Relaxed surfaces of VMn5Sb2Sn10 (F222)

Miller indices refer to the conventional cell with roughly a = 9.5 Å, b = 9.4 Å, c = 16.7 Å. A slab's termination, or an adsorbate's site, needn't be the most stable one. Unless it was free, the lattice is the bulk crystal's, which may come from another functional.

A (010) slab (10 Mn, 4 Sb, 20 Sn and 2 V atoms, net moment 10.5 μB), relaxed in RPBE with the first 18 atoms held:
36
Lattice="9.6078 0 0 -4.7354 8.3598 0 0 0 22.5849" pbc="T T F"
Sn 4.804 0 5.846
Sn 0.027 2.804 5.908
Sn 4.845 5.556 5.908
Mn 2.436 4.18 6.848
V 0 0 6.916
Mn 7.238 1.346 6.903
Mn 4.831 2.777 6.921
Mn 0.042 5.583 6.921
Mn -2.366 7.014 6.903
Sn 2.431 1.417 7.36
Sn -2.368 4.18 7.406
Sn 2.441 6.943 7.36
Sn 0.823 4.111 9.226
Sn 4.049 4.248 9.226
Sn -0.735 1.437 9.285
Sb 5.62 1.4 9.256
Sn 5.608 6.923 9.285
Sb -0.747 6.96 9.256
Sn -2.368 4.18 10.671
Sn 2.414 1.359 10.824
Sn 2.458 7.001 10.824
Mn 0 0 11.609
Mn 7.221 1.403 11.593
Mn 4.795 2.816 11.595
V 2.436 4.18 11.624
Mn 0.077 5.543 11.595
Mn -2.349 6.956 11.593
Sn 4.804 0 12.548
Sn 0.018 2.754 12.48
Sn 4.854 5.605 12.48
Sb 6.404 2.805 13.872
Sb -1.532 5.554 13.872
Sn 8.026 0.015 14.043
Sn -3.154 8.344 14.043
Sn 3.203 2.716 14.056
Sn 1.669 5.644 14.056

A (010) slab with H added as an adsorbate (1 H, 10 Mn, 4 Sb, 20 Sn and 2 V atoms, net moment 10.1 μB), relaxed in RPBE with the first 18 atoms held:
37
Lattice="9.6078 0 0 -4.7354 8.3598 0 0 0 22.5849" pbc="T T F"
Sn 1.579 0.002 6.015
Sn 3.194 2.724 6.002
Sn 1.679 5.636 6.002
Sn 3.293 8.358 6.015
Sb 6.408 2.807 6.166
Sb -1.536 5.552 6.166
Sn 4.804 0 7.571
Sn 0.048 2.74 7.559
Sn 4.825 5.62 7.559
Mn 0 0 8.444
Mn 7.227 1.388 8.444
Mn 4.793 2.807 8.444
V 2.436 4.18 8.444
Mn 0.08 5.553 8.444
Mn -2.354 6.972 8.444
Sn 2.387 1.379 9.285
Sn -2.368 4.18 9.259
Sn 2.485 6.981 9.285
Sb 5.604 1.365 10.774
Sn -0.77 1.491 10.811
Sn 0.761 4.072 10.842
Sn 4.138 4.246 10.801
Sn 5.637 6.919 10.782
Sb -0.751 6.996 10.762
Sn 2.432 6.939 12.461
Sn -2.261 4.095 12.845
Sn 2.333 1.47 12.966
Mn 4.843 2.742 13.117
Mn 2.485 4.23 13.071
Mn 0.063 5.638 13.089
Mn -2.348 7.018 13.143
V 4.816 8.348 13.139
Mn 7.214 1.278 13.216
Sn 4.839 5.56 14.037
Sn 0.096 8.328 14.167
H 8.36 0.61 14.352
Sn 0.233 3.147 14.512

A (010) slab (10 Mn, 4 Sb, 20 Sn and 2 V atoms, net moment 10.6 μB), relaxed in RPBE with the first 18 atoms held:
36
Lattice="9.6078 0 0 -4.7354 8.3598 0 0 0 22.5849" pbc="T T F"
Sn 1.579 0.002 6.015
Sn 3.194 2.724 6.002
Sn 1.679 5.636 6.002
Sn 3.293 8.358 6.015
Sb 6.408 2.807 6.166
Sb -1.536 5.552 6.166
Sn 4.804 0 7.571
Sn 0.048 2.74 7.559
Sn 4.825 5.62 7.559
Mn 0 0 8.444
Mn 7.227 1.388 8.444
Mn 4.793 2.807 8.444
V 2.436 4.18 8.444
Mn 0.08 5.553 8.444
Mn -2.354 6.972 8.444
Sn 2.387 1.379 9.285
Sn -2.368 4.18 9.259
Sn 2.485 6.981 9.285
Sb 5.602 1.359 10.763
Sn -0.756 1.465 10.768
Sn 0.774 4.081 10.822
Sn 4.086 4.254 10.827
Sn 5.618 6.873 10.763
Sb -0.737 6.983 10.767
Sn 2.438 1.396 12.7
Sn 7.245 4.154 12.696
Sn 2.441 6.921 12.672
Mn 7.231 1.323 13.148
Mn 4.833 2.75 13.121
Mn 0.036 5.573 13.129
Mn -2.364 6.996 13.133
V 4.867 8.348 13.118
Mn 2.431 4.16 13.17
Sn 4.831 5.544 14.141
Sn 0.043 2.78 14.16
Sn 0.073 8.338 14.208
